Relaxed structures: amorphous In56Sn30W14 oxide

A learned potential made each cell by melting and quenching, and DFT then relaxed it at 0 K.

A cell of the glass, with its volume free (In20O67Sn11W5), relaxed in r2SCAN+rVV10:
103
Lattice="11.2488 0 0 0 11.2488 0 0 0 11.2488" pbc="T T T"
O 0.411 0.095 0.105
O 4.528 2.975 0.067
O 3.97 5.915 0.136
O 7.76 7.356 0.089
Sn 7.85 9.483 0.057
In 8.384 2.064 0.265
O 3.659 10.547 0.302
In 10.806 4.264 0.555
In 3.348 1.256 0.785
In 0.177 7.78 1.019
O 9.735 9.471 0.993
O 10.134 6.227 1.218
O 4.641 8.035 1.284
O 8.873 3.891 1.48
O 6.383 5.505 1.486
W 10.773 10.972 1.513
O 6.801 2.033 1.585
In 5.511 3.651 1.839
W 3.63 6.506 1.844
O 6.817 9.762 1.788
O 9.624 1.078 1.856
Sn 8.272 5.914 1.904
Sn 4.712 9.923 1.918
O 1.96 7.073 1.975
O 2.871 2.416 2.32
O 0.547 9.461 2.338
O 0.114 3.434 2.399
O 4.818 0.512 2.54
O 3.523 4.767 2.452
O 0.802 0.489 2.787
O 8.249 7.743 2.881
O 3.03 9.449 3.148
Sn 9.595 3.241 3.392
In 6.641 1.092 3.457
O 4.614 6.714 3.478
Sn 1.444 2.39 3.595
W 7.424 9.151 3.633
O 8.297 10.684 3.715
O 8.885 5.139 3.803
O 5.378 3.547 3.929
O 5.586 9.344 3.871
W 1.515 10.27 3.948
O 8.037 2.472 4.256
Sn 3.898 4.818 4.55
O 2.139 0.595 4.737
O 11.024 2.592 4.78
O 0.008 9.981 4.84
In 4.023 8.24 4.86
O 2.298 3.63 5.008
O 10.583 7.214 5.005
O 2.841 6.464 5.19
O 7.604 8.64 5.389
O 6.178 1.136 5.485
O 2.369 9.376 5.547
In 6.588 3.373 5.689
In 9.321 5.739 5.806
In 1.111 6.803 6.102
O 5.056 4.955 6.157
In 10.106 8.801 6.197
In 0.806 3.238 6.576
O 5.062 7.804 6.609
O 8.112 4.377 6.751
O 11.176 5.213 6.813
In 2.499 11.044 6.901
O 9.386 10.446 7.018
O 8.704 7.371 7.284
Sn 6.844 8.298 7.275
O 4.473 10.68 7.318
Sn 6.057 0.649 7.397
O 1.573 1.457 7.512
O 0.48 8.3 7.46
O 5.888 2.668 7.563
O 10.491 2.599 7.816
In 4.394 6.125 7.772
O 7.002 10.151 7.957
O 2.255 6.47 8.051
O 8.052 1.212 8.226
In 8.828 3.47 8.518
O 1.488 3.786 8.664
W 8.972 10.943 8.695
O 6.496 6.884 8.772
Sn 1.9 8.321 8.945
O 2.282 10.246 8.881
In 0.467 5.576 8.992
O 10.605 0.224 9.118
O 4.457 4.551 9.145
Sn 0.548 1.929 9.261
O 5.321 0.917 9.408
In 8.629 6.975 9.42
O 3.901 8.049 9.395
Sn 5.561 2.91 9.516
O 9.707 5.266 9.496
O 8.882 9.138 9.491
In 4.381 10.23 9.534
O 7.413 3.352 10.071
O 0.521 7.684 10.221
In 2.826 4.086 10.405
O 10.262 2.656 10.534
O 6.042 9.323 10.478
O 8.269 0.1 10.615
O 2.056 2.075 10.589
In 5.546 7.278 10.681
O 1.194 5.171 11.003

A cell of the glass, with its volume free (In20O65Sn10W5), relaxed in r2SCAN+rVV10:
100
Lattice="11.2841 0 0 0 11.2841 0 0 0 11.2841" pbc="T T T"
In 7.024 8.822 0.234
O 5.459 4.095 0.401
O 2.94 9.792 0.415
O 8.827 0.089 0.532
In 10.727 8.352 0.474
O 1.231 5.029 0.604
In 10.395 5.182 0.597
W 5.884 2.39 0.828
O 10.449 3.095 0.77
O 5.663 10.347 0.761
In 6.692 5.662 0.914
In 1.666 11.27 1.169
O 7.556 2.426 1.344
O 8.86 8.815 1.306
O 11.134 10.278 1.326
O 8.621 5.171 1.702
In 2.912 5.751 1.72
In 1.136 3.041 1.792
O 6.624 7.505 1.856
In 4.306 9.315 1.96
O 4.891 1.692 2.121
O 10.755 6.921 2.072
W 9.416 10.753 2.212
O 3.057 3.777 2.262
O 4.016 7.299 2.386
In 9.173 3.099 2.588
In 8.548 7.191 2.714
O 1.837 1.299 2.831
O 7.627 10.625 2.849
O 9.897 1.047 2.869
O 6.393 4.873 2.96
O 2.527 10.018 3.018
O 11.053 3.528 3.433
O 1.771 5.918 3.467
O 9.972 9.6 3.554
In 3.517 2.353 3.722
Sn 0.148 6.877 4.012
O 4.929 9.405 3.961
O 7.874 3.122 4.228
In 4.693 7.186 4.39
Sn 6.893 9.656 4.385
O 9.485 6.659 4.468
W 6.401 4.142 4.589
O 4.57 5.042 4.631
O 6.779 7.613 4.57
O 0.891 8.533 4.849
W 2.611 10.553 4.752
In 0.166 2.199 5.027
O 5.283 2.638 5.005
O 3.821 0.591 5.061
O 2.113 3.02 5.234
In 2.525 5.023 5.234
O 1.061 0.007 5.292
O 9.942 0.845 5.646
In 10.435 10.035 5.577
O 8.436 9.225 5.737
O 6.57 11.059 5.723
O 7.056 5.204 5.85
O 0.616 5.996 5.866
O 3.286 6.843 5.982
O 3.059 9.402 5.988
In 8.187 7.02 6.105
Sn 5.495 1.245 6.53
O 10.383 3.199 6.701
Sn 1.698 7.812 6.737
O 7.12 2.278 7.056
Sn 9.009 1.761 7.197
O 11.192 8.829 7.178
In 11.014 4.991 7.538
In 7.19 9.931 7.522
O 4 2.115 7.666
O 9.346 6.173 7.698
O 8.922 11.052 7.83
O 7.383 7.917 7.882
O 5.498 11.119 8.039
O 1.506 6.17 8.219
O 1.324 1.843 8.368
O 2.349 8.931 8.392
In 0.387 9.592 9.004
W 2.908 2.003 9.085
Sn 8.736 7.273 9.246
O 9.209 1.904 9.278
O 0.136 4.218 9.496
O 3.399 0.418 9.824
O 3.077 3.68 9.787
O 9.637 9.064 9.79
O 7.229 10.208 9.84
O 11.095 0.043 9.909
O 4.913 8.832 9.917
Sn 9.062 11.143 9.857
Sn 1.821 5.278 9.958
Sn 5.245 10.82 10.047
In 11.1 2.215 10.156
Sn 3.021 8.386 10.217
O 10.144 6.613 10.509
O 1.04 8.241 10.521
O 5.754 1.488 10.562
O 7.29 6.897 10.571
O 3.232 6.464 10.833
O 1.593 1.803 11.272

A cell of the glass, with its volume free (In20O67Sn11W5), relaxed in r2SCAN+rVV10:
103
Lattice="10.9864 0 0 0 10.9864 0 0 0 10.9864" pbc="T T T"
O 3.451 8.859 0.012
O 7.67 10.074 0
O 5.374 3.173 0.064
In 5.53 9.378 0.05
Sn 2.258 10.448 0.192
O 1.155 1.11 0.527
O 2.392 3.771 0.589
In 1.935 7.443 0.617
O 0.732 9.14 0.642
In 9.652 9.613 0.628
O 8.252 4.262 0.672
O 5.47 6.031 0.674
O 0.457 5.901 1.154
O 8.103 6.8 1.44
Sn 3.333 1.899 1.613
In 10.706 2.006 1.691
In 6.657 3 1.654
O 9.515 0.36 1.909
Sn 9.49 5.391 1.889
O 5.713 8.898 2.037
O 5.282 1.437 2.111
O 3.029 10.898 2.092
O 2.945 6.458 2.211
O 10.798 3.911 2.488
Sn 1.76 4.591 2.458
O 9.688 8.524 2.493
O 3.692 3.752 2.565
In 6.251 6.874 2.605
O 8.31 2.624 2.906
O 1.682 2.18 2.96
O 6.389 4.647 3.059
In 4.864 10.566 3.107
O 1.266 7.874 3.345
O 0.626 10.428 3.542
In 8.751 0.775 3.786
O 8.902 5.417 3.842
W 10.801 8.854 3.803
O 3.768 8.85 3.983
O 6.829 10.916 4.027
W 3.042 7.247 4.065
O 4.635 6.338 4.239
In 4.648 4.199 4.283
O 1.971 5.345 4.291
O 7.197 7.769 4.269
Sn 7.724 3.813 4.454
Sn 1.657 0.978 4.623
O 3.734 0.814 4.734
O 6.041 2.602 4.726
O 10.589 1.371 4.843
O 9.256 9.913 4.938
O 10.428 7.591 5.152
Sn 7.18 9.464 5.31
O 10.511 4.274 5.533
O 8.572 2.33 5.646
In 8.435 6.656 5.626
O 2.374 7.337 5.783
In 0.68 5.949 5.875
O 1.396 2.546 6.044
O 7.199 4.998 5.977
O 1.334 10.447 6.018
Sn 5.205 1.386 6.113
O 4.199 3.684 6.214
W 10.269 2.697 6.34
O 5.662 10.321 6.399
In 10.254 10.454 6.716
O 7.569 8.23 6.845
O 9.848 6.294 7.278
Sn 2.669 3.338 7.435
O 1.799 5.205 7.495
O 10.686 1.247 7.554
O 3.642 1.331 7.567
In 5.882 4.489 7.563
O 4.953 6.366 7.583
In 2.691 10.427 7.558
O 6.155 2.309 7.667
O 8.227 10.866 7.73
In 5.695 8.341 7.757
O 9.597 3.449 7.872
O 10.328 8.83 7.873
O 3.687 8.749 8.014
In 2.992 6.798 8.138
W 10.264 7.289 8.781
O 4.146 3.926 8.923
O 1.533 2.958 8.977
O 7.302 4.96 9.112
O 1.014 7.342 9.204
O 1.576 10.612 9.248
In 4.941 1.851 9.376
W 7.874 0.241 9.453
In 0.377 1.326 9.542
O 5.975 10.908 9.468
Sn 8.836 3.812 9.722
O 10.112 5.464 9.733
O 6.229 8.015 9.69
O 7.793 2.001 9.886
O 9.68 0.012 9.955
O 9.147 7.855 10.1
In 0.958 4.57 10.156
O 2.755 5.989 10.196
In 7.267 6.483 10.542
O 10.417 2.933 10.66
O 3.654 1.006 10.758
Sn 4.176 4.746 10.878

A cell of the glass, with its volume free (In20O67Sn11W5), relaxed in r2SCAN+rVV10:
103
Lattice="11.0975 0 0 0 11.0975 0 0 0 11.0975" pbc="T T T"
O 10.948 6.063 0.148
O 3.944 7.883 0.11
Sn 4.733 1.589 0.241
In 7.719 3.713 0.744
O 10.688 8.702 0.719
W 7.718 0.16 0.932
O 5.733 11.055 0.915
O 2.279 5.742 0.993
In 3.947 9.782 1.026
O 5.668 3.215 1.094
O 1.241 1.09 1.389
In 0.25 4.135 1.418
In 3.708 4.368 1.452
In 7.963 7.514 1.522
O 9.463 0.319 1.621
O 9.554 3.19 1.609
In 0.744 7.217 1.728
In 0.214 10.413 1.672
O 2.041 9.07 1.837
O 7.938 5.436 1.877
O 7.565 9.578 2.166
O 3.854 1.543 2.402
O 2.002 3.453 2.529
O 7.271 1.37 2.558
O 6.209 7.44 2.799
O 0.139 5.488 2.957
O 9.48 7.448 3.079
O 4.492 9.591 3.084
In 9.225 1.815 3.15
In 5.604 2.462 3.201
O 4.744 4.493 3.222
W 2.099 1.711 3.263
In 9.095 5.369 3.64
O 10.465 10.036 3.655
O 0.239 1.876 3.774
O 3.302 6.893 3.756
Sn 2.694 8.917 3.782
Sn 6.431 9.264 3.776
O 2.016 10.931 3.827
O 0.866 7.843 3.893
Sn 5.227 6.244 4.116
In 1.615 5.776 4.4
O 9.247 3.514 4.471
W 10.146 8.563 4.57
O 7.053 5.465 4.758
O 2.707 2.135 4.869
O 6.475 10.943 4.906
O 8.335 8.776 5.03
O 6.309 2.475 5.064
O 8.906 1.142 5.235
O 5.749 8.046 5.328
Sn 10.612 2.633 5.638
O 0.791 4.237 5.568
O 9.802 6.409 5.564
O 2.932 9.222 5.734
O 4.66 5.399 5.901
In 2.152 0.211 6.11
In 7.708 6.955 6.109
O 10.957 8.852 6.145
W 7.454 0.727 6.295
Sn 6.174 3.977 6.33
O 1.666 6.494 6.442
O 0.332 1.084 6.502
O 4.142 0.376 6.695
In 4.858 9.436 6.701
Sn 10.957 5.419 7.039
O 6.985 2.142 7.306
In 3.15 5.032 7.346
O 9.98 3.571 7.351
O 7.359 5.12 7.383
O 6.529 10.414 7.366
O 8.748 0.139 7.534
O 4.551 3.461 7.477
In 1.811 8.308 7.487
O 1.634 10.279 7.911
O 7.445 7.629 7.986
O 3.974 8.123 8.063
In 10.773 10.901 8.082
Sn 4.26 1.649 8.18
O 1.294 4.634 8.266
O 9.884 6.242 8.546
O 2.367 1.831 8.61
In 7.788 9.525 8.765
O 9.88 9.209 8.872
Sn 7.893 5.968 9.135
O 3.605 5.911 9.216
O 1.191 7.537 9.336
In 10.055 3.026 9.373
O 5.565 1.45 9.566
O 10.911 1.133 9.728
W 4.778 7.433 9.691
O 5.856 8.861 9.664
O 8.453 4.213 9.97
Sn 10.409 7.701 10.039
In 1.66 5.565 10.085
O 6.056 6.15 10.054
Sn 1.693 1.66 10.492
O 0.656 3.482 10.602
O 8.458 7.332 10.595
O 8.062 10.131 10.718
O 3.236 0.212 10.874
O 3.258 2.956 11.035
O 7.756 1.669 11.059

A cell of the glass, with its volume free (In20O65Sn10W5), relaxed in r2SCAN+rVV10:
100
Lattice="11.0288 0 0 0 11.0288 0 0 0 11.0288" pbc="T T T"
O 5.498 3.481 0.15
O 0.03 5.375 0.06
O 2.445 6.262 0.161
Sn 3.997 4.909 0.252
In 5.969 8.603 0.505
O 9.893 10.895 0.512
Sn 0.318 1.22 0.766
O 3.931 8.62 0.802
O 1.288 10.364 0.931
Sn 5.11 1.717 1.167
Sn 10.801 9.14 1.216
O 7.173 1.588 1.342
O 3.128 1.534 1.557
W 1.142 5.726 1.593
In 3.202 10.401 1.571
In 8.118 10.766 1.627
O 2.382 4.262 1.653
O 4.913 5.854 1.731
O 0.72 7.502 1.787
O 9.044 6.67 1.852
O 5.167 10.87 2.088
O 7.7 4.023 2.306
O 6.941 9.032 2.376
O 0.587 1.86 2.634
O 9.522 9.438 2.702
O 0.064 4.897 2.763
O 9.083 1.192 3.049
O 5.237 2.884 2.992
Sn 5.931 4.85 3.017
O 2.424 6.374 3.166
In 2.535 2.622 3.279
O 2.788 9.252 3.322
Sn 8.344 7.956 3.362
In 7.285 2.224 3.521
In 9.142 5.106 3.472
O 7.159 6.314 3.697
O 4.894 7.665 3.896
In 5.544 9.782 3.868
O 0.511 10.71 4.024
W 3.071 7.642 4.202
W 10.434 1.054 4.302
O 3.345 1.02 4.543
O 9.583 6.946 4.538
O 6.478 0.526 4.601
O 8.262 3.638 4.848
O 10.897 2.626 4.998
O 2.518 3.791 4.983
O 5.519 4.819 5.068
O 7.277 8.813 5.077
In 2.189 10.426 5.217
O 1.669 8.292 5.393
In 6.173 6.868 5.517
O 9.349 0.392 5.576
O 4.139 9.558 5.553
O 3.422 6.638 5.804
In 4.825 1.314 5.952
O 0.189 5.633 6.215
In 7.573 10.622 6.246
O 6.684 2.301 6.448
In 0.962 3.743 6.382
In 3.894 4.569 6.398
O 7.765 5.717 6.399
O 1.057 0.583 6.545
In 9.541 6.735 6.632
W 7.61 3.836 6.661
Sn 1.6 6.951 7
O 4.053 2.675 7.314
O 5.713 10.957 7.361
O 5.79 7.399 7.456
O 10.924 8.003 7.52
O 9.046 3.521 7.551
In 4.489 9.145 7.561
O 2.259 5.132 7.694
O 6.223 4.461 8.005
O 0.834 2.593 8.085
O 2.712 8.138 8.205
O 8.09 10.177 8.195
O 2.952 10.964 8.287
W 1.35 0.674 8.367
O 8.641 6.999 8.633
In 9.654 9.036 8.842
O 0.167 10.502 8.926
Sn 6.663 6.272 8.964
In 5.023 2.763 9.151
O 7.109 1.883 9.341
Sn 6.468 10.959 9.351
O 5.239 9.205 9.493
O 4.806 6.152 9.841
In 1.04 3.647 9.897
O 3.126 3.69 9.976
O 8.12 4.833 10.141
In 3.402 7.743 10.065
O 1.474 1.474 10.176
O 4.868 0.891 10.328
O 7.167 7.157 10.748
O 10.109 8.151 10.661
In 8.105 2.929 10.906
Sn 9.07 6.402 10.902
O 7.339 10.064 10.894
O 10.263 2.738 10.989

A cell of the glass, with its volume free (In20O67Sn11W5), relaxed in r2SCAN+rVV10:
103
Lattice="11.0809 0 0 0 11.0809 0 0 0 11.0809" pbc="T T T"
W 9.247 8.437 0.011
O 10.183 10.249 0.005
O 5.846 6.769 0.25
O 2.369 0.308 0.444
O 8.557 6.827 0.455
O 7.762 9.398 0.549
In 2.078 4.811 0.644
O 4.867 9.42 0.58
O 1.566 2.702 0.966
O 7.366 4.259 1.078
In 9.208 0.513 1.241
In 9.45 4.716 1.302
O 9.969 2.533 1.406
O 1.866 9.218 1.399
In 6.663 2.367 1.528
O 0.309 5.582 1.533
O 4.384 1.385 1.661
Sn 0.899 7.517 1.808
O 10.062 8.307 1.85
Sn 3.584 10.383 1.832
O 2.738 6.752 1.945
In 6.203 8.002 1.919
O 3.49 4.269 2.104
W 0.515 2.254 2.449
O 11.053 0.499 2.622
O 7.625 0.744 2.566
O 5.133 9.536 3.1
O 5.909 3.271 3.24
O 8.908 5.72 3.192
O 5.562 6.404 3.206
Sn 3.958 2.701 3.267
Sn 3.665 5.797 3.402
O 7.57 8.554 3.415
O 2.029 2.039 3.483
O 10.897 3.416 3.619
O 2.737 10.479 3.609
Sn 9.386 7.763 3.737
O 0.494 7.851 3.806
In 6.904 4.972 3.954
In 6.96 10.546 4.016
In 0.788 10.273 4.204
O 9.844 9.643 4.441
O 4.588 1.298 4.527
O 3.53 4.195 4.679
In 3.965 9.201 4.828
O 3.271 7.098 4.883
In 10.007 4.729 5.01
O 0.868 5.366 5.318
O 8.125 4.017 5.399
O 9.382 6.729 5.504
O 8.174 0.135 5.631
O 5.587 10.595 5.661
In 1.039 7.38 5.804
O 2.054 9.409 5.829
O 0.011 0.248 5.911
O 5.922 5.37 5.924
In 2.019 3.83 6.123
W 9.535 10.267 6.343
W 4.546 1.206 6.35
O 2.878 1.903 6.453
In 4.295 6.441 6.666
O 8.089 8.88 6.738
O 4.505 8.537 6.82
O 10.595 8.64 6.849
O 5.693 2.449 6.879
O 0.3 3.169 7.123
Sn 7.054 4.275 7.179
In 6.273 9.654 7.441
O 3.277 4.736 7.514
Sn 9.145 7.262 7.479
O 2.139 7.386 7.599
O 4.076 11.004 7.632
Sn 2.752 9.394 7.74
In 0.553 1.191 7.853
O 8.583 3.27 7.98
O 10.616 5.938 7.992
O 9.609 11.048 7.962
O 7.744 6.002 8.133
O 6.895 0.246 8.532
O 1.242 10.451 8.566
O 5.003 6.522 8.663
Sn 10.443 3.982 8.845
In 8.438 1.48 9.007
O 6.081 4.079 9.084
O 2.248 1.845 9.238
Sn 4.195 4.78 9.242
In 1.165 6.599 9.245
O 9.102 8.27 9.317
O 5.969 8.929 9.333
O 10.446 2.017 9.447
O 2.961 8.892 9.69
O 1.075 4.596 9.808
O 4.676 0.996 10.142
Sn 4.558 7.801 10.191
O 9.281 4.668 10.302
In 7.302 5.439 10.284
O 3.095 6.181 10.354
In 6.29 10.655 10.436
In 1.153 9.871 10.58
W 3.199 1.765 10.694
O 3.778 3.555 10.758
O 0.256 7.831 10.75
O 7.595 1.209 11.017
